Relaxed structures from a DFT study of these cases:
- the reaction OH* + BuNH2 → C4H10N* + H2O (BuNH2 = butylamine) on amorphous Al2O3 with 7.2 OH per nm²
- the reaction BuNH2 → C4H10N* + H* (by N-H scission; BuNH2 = butylamine) on amorphous Al2O3 with 7.2 OH per nm²
- butylamine adsorbed on amorphous Al2O3 with 7.2 OH per nm²

They can include metastable forms and reference structures, such as a clean host or a free molecule. Learned potentials proposed many of the starting structures, and made any amorphous part.

A slab (Al36C4H25NO61), relaxed in r2SCAN+rVV10 with the first 52 atoms held:
127
Lattice="10.3634 0 0 -0.0736 10.699 0 0 0 32.5" pbc="T T F"
H 0.559 4.656 6
H 9.607 0.713 6.198
H 5.632 10.403 6.731
O 0.467 5.129 6.828
O 9.748 10.666 6.761
H 9.216 6.821 7.071
O 5.081 10.394 7.52
H 5.85 3.325 7.611
H 1.074 0.032 7.696
O 8.667 6.339 7.703
O 9.895 2.857 7.856
O 7.309 9.059 7.923
O 7.394 1.112 8.008
O 5.21 2.731 8.013
O 2.407 3.369 8.13
Al 9.449 4.684 8.081
Al 1.776 5.05 8.104
O 2.843 6.349 8.106
Al 8.641 10.293 8.097
O 1.708 0.529 8.281
Al 1.059 2.227 8.485
Al 5.694 1.061 8.626
O 7.882 4.029 8.639
O 9.609 8.793 8.656
Al 8.473 2.212 8.85
Al 5.698 9.097 8.78
Al 8.071 7.672 8.858
O 3.776 9.044 9.201
Al 3.864 3.176 9.336
O 0.419 4.942 9.326
O 9.387 0.712 9.424
Al 3.141 7.388 9.432
O 4.031 1.361 9.509
O 6.329 7.542 9.528
Al 2.936 10.63 9.5
O 5.972 10.427 9.972
Al 6.879 4.149 10.114
O 0.801 2.328 10.245
O 5.134 4.168 10.174
Al 10.305 8.272 10.16
O 1.593 7.613 10.329
O 9.011 7.104 10.36
O 7.605 2.534 10.503
O 2.728 4.054 10.619
Al 0.226 0.58 10.739
O 4.096 6.629 10.674
Al 0.954 4.024 10.782
O 1.936 10.629 10.955
O 7.274 5.504 11.122
Al 5.875 6.843 11.183
O 9.971 9.604 11.252
Al 4.009 4.947 11.604
Al 5.898 10.124 11.645
Al 8.886 5.939 11.72
O 10.039 4.537 11.949
Al 8.037 1.819 12.083
Al 1.994 7.263 12.077
O 9.756 1.321 12.218
O 6.375 8.448 12.203
O 4.396 10.536 12.505
O 6.891 0.574 12.577
O 2.478 5.645 12.564
O 5.234 5.973 12.612
O 4.532 3.551 12.745
O 0.269 7.419 12.653
Al 2.559 10.392 12.684
Al 10.097 9.12 12.898
O 2.75 8.528 13.053
O 7.705 3.132 13.199
O 2.316 1.425 13.335
O 8.595 5.934 13.536
O 0.892 10.215 13.529
Al 0.412 1.194 13.717
Al 6.044 3.34 13.745
Al 3.511 2.59 13.825
Al 9.567 4.344 13.814
Al 7.067 8.472 13.886
Al 5.358 0.23 14.043
O 8.815 8.635 13.965
Al 2.255 5.34 14.301
Al 5.148 6.132 14.31
O 0.265 2.903 14.361
Al 9.958 6.995 14.421
O 5.099 1.915 14.49
O 0.533 5.465 14.517
H 1.191 3.254 14.653
O 2.639 3.731 14.8
O 6.628 9.981 14.785
O 9.433 0.889 14.949
O 6.032 4.695 14.875
O 3.501 6.545 14.872
O 6.47 7.153 14.867
Al 2.864 8.316 14.918
O 3.901 9.974 14.915
O 1.011 8.008 15.14
O 8.642 4.124 15.416
Al 7.587 5.622 15.389
Al 8.063 10.618 15.641
Al 9.195 2.491 15.878
O 8.954 6.799 15.947
H 3.919 10.036 15.886
H 0.866 8.26 16.059
H 8.703 7.676 16.311
O 7.653 1.517 16.39
O 3.026 8.571 16.69
H 5.75 3.4 16.802
O 8.47 9.398 16.825
H 4.129 1.504 16.923
H 6.976 1.745 17.028
H 4.901 5.731 17.12
O 10.134 2.488 17.328
H 3.368 3.832 17.299
H 3.027 7.8 17.257
H 0.451 3.153 17.434
N 6.98 5.681 17.353
H 9.06 9.673 17.53
H 7.126 6.656 17.606
C 5.45 3.764 17.787
C 5.622 5.27 17.8
C 3.825 1.832 17.921
H 7.685 5.16 17.874
C 4.007 3.34 18.041
H 2.785 1.536 18.065
H 6.112 3.314 18.541
H 4.432 1.294 18.655
H 5.426 5.666 18.802
H 3.683 3.683 19.03

A slab (Al36C4H25NO61), relaxed in r2SCAN+rVV10 with the first 52 atoms held:
127
Lattice="10.3634 0 0 -0.0736 10.699 0 0 0 32.5" pbc="T T F"
H 0.559 4.656 6
H 9.607 0.713 6.198
H 5.632 10.403 6.731
O 0.467 5.129 6.828
O 9.748 10.666 6.761
H 9.216 6.821 7.071
O 5.081 10.394 7.52
H 5.85 3.325 7.611
H 1.074 0.032 7.696
O 8.667 6.339 7.703
O 9.895 2.857 7.856
O 7.309 9.059 7.923
O 7.394 1.112 8.008
O 5.21 2.731 8.013
O 2.407 3.369 8.13
Al 9.449 4.684 8.081
Al 1.776 5.05 8.104
O 2.843 6.349 8.106
Al 8.641 10.293 8.097
O 1.708 0.529 8.281
Al 1.059 2.227 8.485
Al 5.694 1.061 8.626
O 7.882 4.029 8.639
O 9.609 8.793 8.656
Al 8.473 2.212 8.85
Al 5.698 9.097 8.78
Al 8.071 7.672 8.858
O 3.776 9.044 9.201
Al 3.864 3.176 9.336
O 0.419 4.942 9.326
O 9.387 0.712 9.424
Al 3.141 7.388 9.432
O 4.031 1.361 9.509
O 6.329 7.542 9.528
Al 2.936 10.63 9.5
O 5.972 10.427 9.972
Al 6.879 4.149 10.114
O 0.801 2.328 10.245
O 5.134 4.168 10.174
Al 10.305 8.272 10.16
O 1.593 7.613 10.329
O 9.011 7.104 10.36
O 7.605 2.534 10.503
O 2.728 4.054 10.619
Al 0.226 0.58 10.739
O 4.096 6.629 10.674
Al 0.954 4.024 10.782
O 1.936 10.629 10.955
O 7.274 5.504 11.122
Al 5.875 6.843 11.183
O 9.971 9.604 11.252
Al 4.009 4.947 11.604
Al 5.899 10.124 11.645
Al 8.886 5.939 11.72
O 10.039 4.537 11.948
Al 8.037 1.819 12.083
Al 1.993 7.263 12.077
O 9.756 1.32 12.218
O 6.376 8.448 12.203
O 4.397 10.536 12.503
O 6.89 0.575 12.577
O 2.477 5.645 12.564
O 5.233 5.974 12.612
O 4.532 3.552 12.744
O 0.269 7.418 12.653
Al 2.56 10.392 12.684
Al 10.097 9.119 12.898
O 2.75 8.528 13.053
O 7.705 3.133 13.198
O 2.316 1.425 13.334
O 8.594 5.934 13.536
O 0.891 10.215 13.529
Al 0.412 1.194 13.716
Al 6.044 3.341 13.744
Al 3.511 2.589 13.823
Al 9.565 4.343 13.813
Al 7.067 8.471 13.887
Al 5.36 0.231 14.041
O 8.815 8.634 13.965
Al 2.253 5.341 14.301
Al 5.147 6.132 14.311
O 0.264 2.903 14.359
Al 9.955 6.994 14.422
O 5.099 1.916 14.488
O 0.531 5.465 14.518
H 1.192 3.255 14.65
O 2.636 3.731 14.798
O 6.629 9.981 14.786
O 9.434 0.889 14.95
O 6.03 4.695 14.875
O 3.499 6.546 14.873
O 6.469 7.152 14.869
Al 2.862 8.317 14.918
O 3.901 9.975 14.912
O 1.008 8.008 15.139
O 8.641 4.123 15.417
Al 7.584 5.62 15.392
Al 8.063 10.619 15.643
Al 9.201 2.492 15.879
O 8.951 6.798 15.948
H 3.914 10.042 15.882
H 0.856 8.277 16.053
H 8.7 7.674 16.313
O 7.657 1.518 16.394
O 3.025 8.582 16.689
H 5.739 3.391 16.794
O 8.472 9.399 16.825
H 4.125 1.49 16.915
H 6.981 1.746 17.032
H 4.896 5.728 17.115
O 10.146 2.489 17.325
H 3.356 3.832 17.267
H 3.004 7.82 17.267
H 0.457 3.16 17.431
N 6.974 5.668 17.356
H 9.059 9.675 17.532
H 7.125 6.639 17.619
C 5.432 3.755 17.777
C 5.612 5.261 17.795
C 3.794 1.831 17.901
H 7.674 5.137 17.873
H 2.748 1.544 18.016
C 3.984 3.338 18.017
H 6.085 3.3 18.537
H 4.375 1.293 18.656
H 5.415 5.654 18.798
H 3.651 3.686 19.002

A slab (Al36C4H25NO61), relaxed in r2SCAN+rVV10 with the first 52 atoms held:
127
Lattice="10.3634 0 0 -0.0736 10.699 0 0 0 32.5" pbc="T T F"
H 0.559 4.656 6
H 9.607 0.713 6.198
H 5.632 10.403 6.731
O 0.467 5.129 6.828
O 9.748 10.666 6.761
H 9.216 6.821 7.071
O 5.081 10.394 7.52
H 5.85 3.325 7.611
H 1.074 0.032 7.696
O 8.667 6.339 7.703
O 9.895 2.857 7.856
O 7.309 9.059 7.923
O 7.394 1.112 8.008
O 5.21 2.731 8.013
O 2.407 3.369 8.13
Al 9.449 4.684 8.081
Al 1.776 5.05 8.104
O 2.843 6.349 8.106
Al 8.641 10.293 8.097
O 1.708 0.529 8.281
Al 1.059 2.227 8.485
Al 5.694 1.061 8.626
O 7.882 4.029 8.639
O 9.609 8.793 8.656
Al 8.473 2.212 8.85
Al 5.698 9.097 8.78
Al 8.071 7.672 8.858
O 3.776 9.044 9.201
Al 3.864 3.176 9.336
O 0.419 4.942 9.326
O 9.387 0.712 9.424
Al 3.141 7.388 9.432
O 4.031 1.361 9.509
O 6.329 7.542 9.528
Al 2.936 10.63 9.5
O 5.972 10.427 9.972
Al 6.879 4.149 10.114
O 0.801 2.328 10.245
O 5.134 4.168 10.174
Al 10.305 8.272 10.16
O 1.593 7.613 10.329
O 9.011 7.104 10.36
O 7.605 2.534 10.503
O 2.728 4.054 10.619
Al 0.226 0.58 10.739
O 4.096 6.629 10.674
Al 0.954 4.024 10.782
O 1.936 10.629 10.955
O 7.274 5.504 11.122
Al 5.875 6.843 11.183
O 9.971 9.604 11.252
Al 4.009 4.947 11.604
Al 8.888 5.928 11.7
Al 5.929 10.137 11.657
O 10.07 4.562 11.965
Al 8.042 1.804 12.073
Al 1.974 7.276 12.08
O 9.77 1.349 12.186
O 6.34 8.424 12.178
O 7.085 0.437 12.519
O 4.418 10.55 12.518
O 2.459 5.647 12.564
O 5.23 5.958 12.617
O 0.264 7.458 12.698
Al 2.553 10.382 12.731
O 4.49 3.592 12.81
Al 10.053 9.164 12.904
O 2.752 8.502 13.071
O 7.591 3.076 13.191
O 2.265 1.464 13.261
O 8.621 5.931 13.514
O 0.874 10.231 13.534
Al 0.378 1.227 13.692
Al 3.469 2.562 13.77
Al 6 3.299 13.818
Al 9.708 4.361 13.834
Al 7.018 8.512 13.844
O 8.769 8.645 13.965
Al 5.111 0.159 14.175
Al 2.247 5.405 14.294
Al 5.128 6.13 14.317
O 0.203 2.886 14.366
O 4.993 1.889 14.514
Al 9.938 7.063 14.457
O 0.549 5.536 14.569
H 1.587 3.342 14.82
O 2.553 3.716 14.799
O 6.482 7.137 14.793
O 6.457 9.962 14.776
O 3.492 10.15 14.84
O 9.386 0.823 14.897
O 6.029 4.702 14.933
O 3.491 6.541 14.887
Al 2.812 8.367 14.953
Al 7.64 5.629 15.089
O 0.968 8.059 15.218
O 8.651 4.165 15.366
H 3.099 0.007 15.637
Al 7.936 10.668 15.573
Al 9.2 2.488 15.715
O 8.837 6.773 15.945
O 7.536 1.627 16.168
H 0.889 8.139 16.176
H 8.508 7.62 16.312
H 1.478 1.071 16.739
O 3.064 8.486 16.718
N 2.403 0.639 16.823
H 6.901 1.89 16.836
O 8.281 9.471 16.793
H 3.528 2.395 17.001
H 5.054 0.398 17.219
O 10.165 2.316 17.166
H 3.239 7.661 17.171
H 2.214 10.455 17.321
H 8.913 9.716 17.471
C 3.265 1.531 17.62
H -0.01 3.104 17.676
C 4.521 0.817 18.083
H 5.759 2.578 18.25
H 2.721 1.915 18.492
H 7.22 0.494 18.669
H 4.17 10.651 18.694
C 5.443 1.732 18.88
C 6.654 1.004 19.451
H 4.875 2.193 19.695
H 7.33 1.688 19.964
H 6.336 0.242 20.166

A slab (Al36C4H25NO61), relaxed in r2SCAN+rVV10 with the first 52 atoms held:
127
Lattice="10.3634 0 0 -0.0736 10.699 0 0 0 32.5" pbc="T T F"
H 0.559 4.656 6
H 9.607 0.713 6.198
H 5.632 10.403 6.731
O 0.467 5.129 6.828
O 9.748 10.666 6.761
H 9.216 6.821 7.071
O 5.081 10.394 7.52
H 5.85 3.325 7.611
H 1.074 0.032 7.696
O 8.667 6.339 7.703
O 9.895 2.857 7.856
O 7.309 9.059 7.923
O 7.394 1.112 8.008
O 5.21 2.731 8.013
O 2.407 3.369 8.13
Al 9.449 4.684 8.081
Al 1.776 5.05 8.104
O 2.843 6.349 8.106
Al 8.641 10.293 8.097
O 1.708 0.529 8.281
Al 1.059 2.227 8.485
Al 5.694 1.061 8.626
O 7.882 4.029 8.639
O 9.609 8.793 8.656
Al 8.473 2.212 8.85
Al 5.698 9.097 8.78
Al 8.071 7.672 8.858
O 3.776 9.044 9.201
Al 3.864 3.176 9.336
O 0.419 4.942 9.326
O 9.387 0.712 9.424
Al 3.141 7.388 9.432
O 4.031 1.361 9.509
O 6.329 7.542 9.528
Al 2.936 10.63 9.5
O 5.972 10.427 9.972
Al 6.879 4.149 10.114
O 0.801 2.328 10.245
O 5.134 4.168 10.174
Al 10.305 8.272 10.16
O 1.593 7.613 10.329
O 9.011 7.104 10.36
O 7.605 2.534 10.503
O 2.728 4.054 10.619
Al 0.226 0.58 10.739
O 4.096 6.629 10.674
Al 0.954 4.024 10.782
O 1.936 10.629 10.955
O 7.274 5.504 11.122
Al 5.875 6.843 11.183
O 9.971 9.604 11.252
Al 4.009 4.947 11.604
Al 5.896 10.122 11.645
Al 8.885 5.94 11.721
O 10.041 4.54 11.951
Al 8.031 1.819 12.084
Al 1.993 7.265 12.077
O 9.754 1.325 12.213
O 6.374 8.446 12.205
O 4.395 10.537 12.504
O 6.89 0.568 12.579
O 2.475 5.644 12.56
O 5.236 5.972 12.613
O 0.269 7.422 12.655
Al 2.559 10.394 12.683
O 4.527 3.556 12.753
Al 10.096 9.123 12.898
O 2.747 8.531 13.051
O 7.687 3.127 13.197
O 2.313 1.428 13.33
O 8.598 5.937 13.537
O 0.889 10.22 13.529
Al 0.41 1.199 13.708
Al 3.508 2.589 13.829
Al 6.036 3.338 13.759
Al 9.585 4.353 13.813
Al 7.067 8.473 13.889
Al 5.357 0.231 14.044
O 8.814 8.639 13.966
Al 2.258 5.342 14.298
Al 5.151 6.13 14.312
O 0.273 2.905 14.364
Al 9.959 7.005 14.424
O 5.09 1.913 14.495
O 0.538 5.474 14.52
H 1.207 3.256 14.653
O 2.633 3.732 14.805
O 6.626 9.981 14.79
O 9.42 0.897 14.93
O 6.027 4.694 14.89
O 3.5 6.55 14.859
O 6.475 7.149 14.869
Al 2.864 8.318 14.916
O 3.899 9.974 14.912
O 1.011 8.014 15.143
O 8.649 4.123 15.396
Al 7.592 5.623 15.377
Al 8.062 10.624 15.639
Al 9.197 2.494 15.863
O 8.953 6.805 15.948
H 3.92 10.031 15.883
H 0.875 8.254 16.067
H 8.692 7.673 16.321
O 7.648 1.529 16.389
O 3.029 8.566 16.689
O 8.478 9.418 16.829
H 4.555 5.885 16.981
H 7.061 1.705 17.123
H 5.951 3.79 17.158
O 10.106 2.501 17.333
H 1.969 5.656 17.324
H 3.055 7.793 17.252
H 0.536 3.034 17.375
N 7.138 5.494 17.369
H 3.479 3.701 17.451
H 9.084 9.691 17.519
H 8.037 5.16 17.71
H 7.027 6.428 17.76
C 6.044 4.618 17.863
C 4.731 5.374 17.932
C 3.546 4.466 18.233
C 2.233 5.236 18.299
H 1.405 4.599 18.615
H 4.804 6.157 18.698
H 6.3 4.218 18.849
H 2.295 6.062 19.014
H 3.716 3.943 19.18

A slab (Al36C4H25NO61), relaxed in r2SCAN+rVV10 with the first 52 atoms held:
127
Lattice="10.3634 0 0 -0.0736 10.699 0 0 0 32.5" pbc="T T F"
H 0.559 4.656 6
H 9.607 0.713 6.198
H 5.632 10.403 6.731
O 0.467 5.129 6.828
O 9.748 10.666 6.761
H 9.216 6.821 7.071
O 5.081 10.394 7.52
H 5.85 3.325 7.611
H 1.074 0.032 7.696
O 8.667 6.339 7.703
O 9.895 2.857 7.856
O 7.309 9.059 7.923
O 7.394 1.112 8.008
O 5.21 2.731 8.013
O 2.407 3.369 8.13
Al 9.449 4.684 8.081
Al 1.776 5.05 8.104
O 2.843 6.349 8.106
Al 8.641 10.293 8.097
O 1.708 0.529 8.281
Al 1.059 2.227 8.485
Al 5.694 1.061 8.626
O 7.882 4.029 8.639
O 9.609 8.793 8.656
Al 8.473 2.212 8.85
Al 5.698 9.097 8.78
Al 8.071 7.672 8.858
O 3.776 9.044 9.201
Al 3.864 3.176 9.336
O 0.419 4.942 9.326
O 9.387 0.712 9.424
Al 3.141 7.388 9.432
O 4.031 1.361 9.509
O 6.329 7.542 9.528
Al 2.936 10.63 9.5
O 5.972 10.427 9.972
Al 6.879 4.149 10.114
O 0.801 2.328 10.245
O 5.134 4.168 10.174
Al 10.305 8.272 10.16
O 1.593 7.613 10.329
O 9.011 7.104 10.36
O 7.605 2.534 10.503
O 2.728 4.054 10.619
Al 0.226 0.58 10.739
O 4.096 6.629 10.674
Al 0.954 4.024 10.782
O 1.936 10.629 10.955
O 7.274 5.504 11.122
Al 5.875 6.843 11.183
O 9.971 9.604 11.252
Al 4.009 4.947 11.604
Al 8.885 5.933 11.695
Al 5.94 10.137 11.658
O 10.055 4.554 11.961
Al 8.055 1.802 12.066
Al 1.975 7.267 12.088
O 9.79 1.367 12.194
O 6.345 8.417 12.172
O 7.131 0.416 12.502
O 4.431 10.539 12.525
O 2.454 5.639 12.566
O 5.229 5.955 12.618
O 0.254 7.451 12.703
Al 2.559 10.378 12.735
O 4.514 3.56 12.763
Al 10.046 9.153 12.901
O 2.744 8.506 13.072
O 7.615 3.071 13.195
O 2.27 1.455 13.272
O 8.61 5.935 13.51
O 0.862 10.219 13.541
Al 0.401 1.207 13.684
Al 3.458 2.6 13.784
Al 5.998 3.292 13.791
Al 9.678 4.378 13.812
Al 7.006 8.501 13.839
O 8.757 8.667 13.977
Al 5.092 0.161 14.188
Al 2.259 5.353 14.31
Al 5.111 6.119 14.319
O 0.277 2.91 14.353
O 5.004 1.889 14.505
Al 9.951 7.054 14.469
O 0.541 5.52 14.553
H 1.211 3.245 14.676
O 2.613 3.73 14.806
O 6.471 7.131 14.792
O 6.448 9.958 14.764
O 3.466 10.16 14.843
O 9.375 0.897 14.886
O 6.036 4.692 14.915
O 3.48 6.549 14.875
Al 2.813 8.354 14.961
Al 7.625 5.63 15.078
O 0.966 8.054 15.232
O 8.649 4.147 15.345
Al 7.954 10.639 15.526
H 3.099 0.063 15.597
Al 9.105 2.484 15.789
O 8.832 6.754 15.94
O 7.514 1.565 16.21
H 0.863 8.206 16.179
H 8.52 7.604 16.314
H 2.815 2.022 16.439
N 2.507 1.072 16.649
H 1.489 1.158 16.702
O 3.124 8.484 16.706
O 8.357 9.449 16.734
H 6.827 1.76 16.849
O 10.102 2.363 17.205
H 3.253 7.649 17.159
H 4.911 0.029 17.274
H 8.907 9.734 17.466
H 0.007 3.168 17.646
H 4.869 1.739 17.757
C 3.009 0.698 17.986
C 4.526 0.728 18.026
H 2.598 10.38 18.188
H 6.942 10.385 18.701
H 2.602 1.365 18.756
H 6.986 1.37 19.239
C 5.075 0.343 19.394
C 6.596 0.369 19.444
H 4.642 10.038 19.64
H 4.663 1.017 20.153
H 6.97 0.071 20.425

A slab (Al36C4H25NO61), relaxed in r2SCAN+rVV10 with the first 52 atoms held:
127
Lattice="10.3634 0 0 -0.0736 10.699 0 0 0 32.5" pbc="T T F"
H 0.559 4.656 6
H 9.607 0.713 6.198
H 5.632 10.403 6.731
O 0.467 5.129 6.828
O 9.748 10.666 6.761
H 9.216 6.821 7.071
O 5.081 10.394 7.52
H 5.85 3.325 7.611
H 1.074 0.032 7.696
O 8.667 6.339 7.703
O 9.895 2.857 7.856
O 7.309 9.059 7.923
O 7.394 1.112 8.008
O 5.21 2.731 8.013
O 2.407 3.369 8.13
Al 9.449 4.684 8.081
Al 1.776 5.05 8.104
O 2.843 6.349 8.106
Al 8.641 10.293 8.097
O 1.708 0.529 8.281
Al 1.059 2.227 8.485
Al 5.694 1.061 8.626
O 7.882 4.029 8.639
O 9.609 8.793 8.656
Al 8.473 2.212 8.85
Al 5.698 9.097 8.78
Al 8.071 7.672 8.858
O 3.776 9.044 9.201
Al 3.864 3.176 9.336
O 0.419 4.942 9.326
O 9.387 0.712 9.424
Al 3.141 7.388 9.432
O 4.031 1.361 9.509
O 6.329 7.542 9.528
Al 2.936 10.63 9.5
O 5.972 10.427 9.972
Al 6.879 4.149 10.114
O 0.801 2.328 10.245
O 5.134 4.168 10.174
Al 10.305 8.272 10.16
O 1.593 7.613 10.329
O 9.011 7.104 10.36
O 7.605 2.534 10.503
O 2.728 4.054 10.619
Al 0.226 0.58 10.739
O 4.096 6.629 10.674
Al 0.954 4.024 10.782
O 1.936 10.629 10.955
O 7.274 5.504 11.122
Al 5.875 6.843 11.183
O 9.971 9.604 11.252
Al 4.009 4.947 11.604
Al 5.884 10.121 11.641
Al 8.892 5.932 11.7
O 10.055 4.551 11.949
Al 8.015 1.817 12.089
Al 1.992 7.268 12.083
O 9.739 1.32 12.214
O 6.373 8.451 12.194
O 4.387 10.535 12.5
O 6.88 0.558 12.578
O 2.481 5.65 12.571
O 5.235 5.972 12.619
O 0.273 7.422 12.665
Al 2.551 10.401 12.688
O 4.521 3.563 12.758
Al 10.097 9.124 12.897
O 2.733 8.538 13.065
O 7.636 3.127 13.177
O 2.317 1.424 13.333
O 8.616 5.924 13.512
O 0.875 10.229 13.538
Al 0.39 1.209 13.722
Al 3.498 2.591 13.827
Al 6.015 3.336 13.776
Al 9.674 4.355 13.811
Al 7.068 8.511 13.875
Al 5.357 0.24 14.035
O 8.819 8.609 13.957
O 0.327 2.929 14.285
Al 2.273 5.353 14.315
Al 5.13 6.147 14.321
O 5.075 1.915 14.5
O 0.553 5.512 14.539
Al 9.963 7.037 14.456
H 1.238 3.249 14.638
O 2.671 3.753 14.816
O 6.491 7.147 14.806
O 6.625 9.995 14.786
O 6.044 4.718 14.911
O 3.493 6.577 14.877
Al 2.849 8.34 14.934
O 3.904 9.98 14.909
O 9.406 0.944 14.951
Al 7.643 5.631 15.091
O 0.986 8.047 15.18
O 8.65 4.134 15.345
Al 8.03 10.68 15.673
Al 9.082 2.504 15.922
O 8.859 6.741 15.941
H 3.937 10.026 15.881
H 0.807 8.41 16.056
H 8.579 7.595 16.333
O 7.58 1.546 16.402
O 3.032 8.614 16.699
H 4.474 3.34 16.82
O 8.492 9.408 16.775
H 6.795 1.741 17.017
H 4.595 5.821 17.135
O 10.129 2.538 17.286
H 3.016 7.854 17.28
H 0.25 3.341 17.473
H 6.594 4.335 17.604
H 8.944 9.656 17.582
H 4.818 1.176 17.764
H 6.814 6.886 17.754
C 4.782 3.226 17.861
N 5.467 1.924 17.986
C 5.022 5.719 18.139
C 5.708 4.363 18.249
H 5.446 7.846 18.29
C 5.953 6.889 18.426
H 3.873 3.262 18.476
H 4.171 5.746 18.829
H 5.744 1.776 18.952
H 6.07 4.217 19.275
H 6.337 6.844 19.448

A slab (Al36H14O61), relaxed in r2SCAN+rVV10 with the first 52 atoms held:
111
Lattice="10.3634 0 0 -0.0736 10.699 0 0 0 32.5" pbc="T T F"
H 0.559 4.656 6
H 9.607 0.713 6.198
H 5.632 10.403 6.731
O 0.467 5.129 6.828
O 9.748 10.666 6.761
H 9.216 6.821 7.071
O 5.081 10.394 7.52
H 5.85 3.325 7.611
H 1.074 0.032 7.696
O 8.667 6.339 7.703
O 9.895 2.857 7.856
O 7.309 9.059 7.923
O 7.394 1.112 8.008
O 5.21 2.731 8.013
O 2.407 3.369 8.13
Al 9.449 4.684 8.081
Al 1.776 5.05 8.104
O 2.843 6.349 8.106
Al 8.641 10.293 8.097
O 1.708 0.529 8.281
Al 1.059 2.227 8.485
Al 5.694 1.061 8.626
O 7.882 4.029 8.639
O 9.609 8.793 8.656
Al 8.473 2.212 8.85
Al 5.698 9.097 8.78
Al 8.071 7.672 8.858
O 3.776 9.044 9.201
Al 3.864 3.176 9.336
O 0.419 4.942 9.326
O 9.387 0.712 9.424
Al 3.141 7.388 9.432
O 4.031 1.361 9.509
O 6.329 7.542 9.528
Al 2.936 10.63 9.5
O 5.972 10.427 9.972
Al 6.879 4.149 10.114
O 0.801 2.328 10.245
O 5.134 4.168 10.174
Al 10.305 8.272 10.16
O 1.593 7.613 10.329
O 9.011 7.104 10.36
O 7.605 2.534 10.503
O 2.728 4.054 10.619
Al 0.226 0.58 10.739
O 4.096 6.629 10.674
Al 0.954 4.024 10.782
O 1.936 10.629 10.955
O 7.274 5.504 11.122
Al 5.875 6.843 11.183
O 9.971 9.604 11.252
Al 4.009 4.947 11.604
Al 5.887 10.122 11.642
Al 8.892 5.934 11.701
O 10.055 4.546 11.953
Al 8.014 1.818 12.089
Al 1.986 7.267 12.083
O 9.744 1.331 12.209
O 6.371 8.449 12.192
O 4.388 10.534 12.5
O 6.889 0.553 12.577
O 2.475 5.649 12.569
O 5.233 5.972 12.622
O 0.263 7.418 12.659
Al 2.552 10.396 12.689
O 4.511 3.569 12.77
Al 10.095 9.121 12.898
O 2.73 8.533 13.064
O 7.63 3.125 13.178
O 2.306 1.428 13.322
O 8.61 5.926 13.511
O 0.876 10.226 13.533
Al 0.397 1.206 13.709
Al 3.492 2.587 13.832
Al 6.01 3.335 13.782
Al 9.671 4.359 13.809
Al 7.061 8.505 13.872
Al 5.345 0.233 14.044
O 8.813 8.618 13.962
O 0.302 2.915 14.344
Al 2.265 5.354 14.312
Al 5.125 6.143 14.326
O 5.07 1.912 14.497
O 0.546 5.512 14.533
Al 9.952 7.036 14.46
H 1.247 3.251 14.659
O 2.621 3.737 14.798
O 6.487 7.145 14.806
O 6.62 9.991 14.788
O 9.395 0.923 14.917
O 6.042 4.716 14.918
O 3.487 6.569 14.88
Al 2.84 8.336 14.935
O 3.883 9.989 14.904
Al 7.638 5.625 15.094
O 0.973 8.045 15.171
O 8.651 4.132 15.341
Al 8.049 10.648 15.652
Al 9.172 2.51 15.863
O 8.85 6.735 15.942
H 3.885 10.067 15.875
H 0.797 8.422 16.042
O 7.616 1.55 16.371
H 8.571 7.579 16.351
O 3.002 8.629 16.689
O 8.518 9.41 16.778
H 7.008 1.763 17.078
O 10.121 2.466 17.29
H 2.967 7.896 17.301
H 0.328 3.194 17.529
H 8.949 9.667 17.594
